Relaxed point defects in MgHg2Te3 (Cc)

Each is one defect in a periodic cell, named by the atoms that it adds and removes. Nearby atoms may have rearranged, and its site needn't be the most stable one. Unless it was free, the lattice is the bulk crystal's, which may come from another functional.

One interstitial Ni atom (Hg24Mg12NiTe36), relaxed in r2SCAN+rVV10 with the lattice free:
73
Lattice="11.904 -6.8851 -0.0299 -23.8359 -0.0484 0.0722 13.3145 -13.7781 -15.0259" pbc="T T T"
Mg 1.368 -19.56 -14.982
Mg 9.312 -19.583 -14.952
Mg 17.263 -19.524 -14.987
Hg 5.344 -17.245 -14.956
Hg 1.374 -14.941 -14.981
Hg -2.609 -17.306 -14.91
Te 19.934 -19.628 -14.198
Te 11.963 -19.498 -14.106
Te 8.037 -17.273 -14.088
Te 16.002 -17.227 -14.068
Te 12.01 -14.901 -14.084
Te 3.994 -19.545 -14.036
Te 0.083 -17.278 -14.043
Te -3.893 -14.961 -13.97
Te 4.044 -14.909 -14.02
Hg 8.042 -12.721 -11.354
Mg 11.992 -14.909 -11.296
Hg 0.071 -12.662 -11.263
Mg -3.935 -14.978 -11.194
Mg 4.026 -14.95 -11.247
Hg -7.851 -12.662 -11.181
Hg -11.827 -10.396 -11.186
Hg -3.873 -10.358 -11.223
Hg 3.962 -10.341 -11.221
Te 6.701 -10.369 -10.409
Te -1.283 -14.957 -10.331
Te 6.654 -14.962 -10.321
Te 14.615 -14.906 -10.293
Te 2.724 -12.693 -10.267
Te 10.676 -12.664 -10.311
Te -9.169 -10.338 -10.251
Te -1.197 -10.304 -10.323
Te -5.187 -12.688 -10.235
Hg 6.892 -10.337 -7.671
Mg 10.653 -12.654 -7.529
Mg -5.201 -12.614 -7.455
Mg 2.737 -12.647 -7.49
Hg -1.23 -10.19 -7.506
Hg -5.33 -8.046 -7.457
Hg -13.042 -7.849 -7.5
Hg -9.256 -10.436 -7.42
Hg 2.904 -8.19 -7.431
Te 13.303 -12.728 -6.624
Te 5.36 -12.562 -6.601
Te -2.566 -12.522 -6.582
Te 9.62 -10.226 -6.61
Te -6.568 -10.391 -6.511
Te 1.417 -10.393 -6.519
Te -10.43 -8.027 -6.478
Te -2.63 -7.958 -6.51
Te 5.546 -7.932 -6.367
Ni 7.613 -9.264 -5.482
Hg -6.687 -5.792 -3.777
Hg 1.204 -5.676 -3.792
Mg -10.672 -8.096 -3.714
Mg -2.657 -8.108 -3.737
Hg -14.542 -5.715 -3.731
Hg -2.81 -3.688 -3.737
Hg -18.55 -3.497 -3.655
Mg 5.114 -7.932 -3.644
Hg -10.58 -3.469 -3.65
Te 7.822 -7.998 -3.092
Te -8.035 -8.079 -2.789
Te -0.039 -8.045 -2.812
Te -7.912 -3.442 -2.756
Te -0.132 -3.398 -2.824
Te -4.052 -5.943 -2.696
Te -11.904 -5.804 -2.733
Te 3.847 -5.672 -2.727
Te -15.889 -3.457 -2.726
Hg -3.898 -1.291 -0.214
Hg 0.055 -3.435 -0.014
Hg -19.853 -1.159 0.056
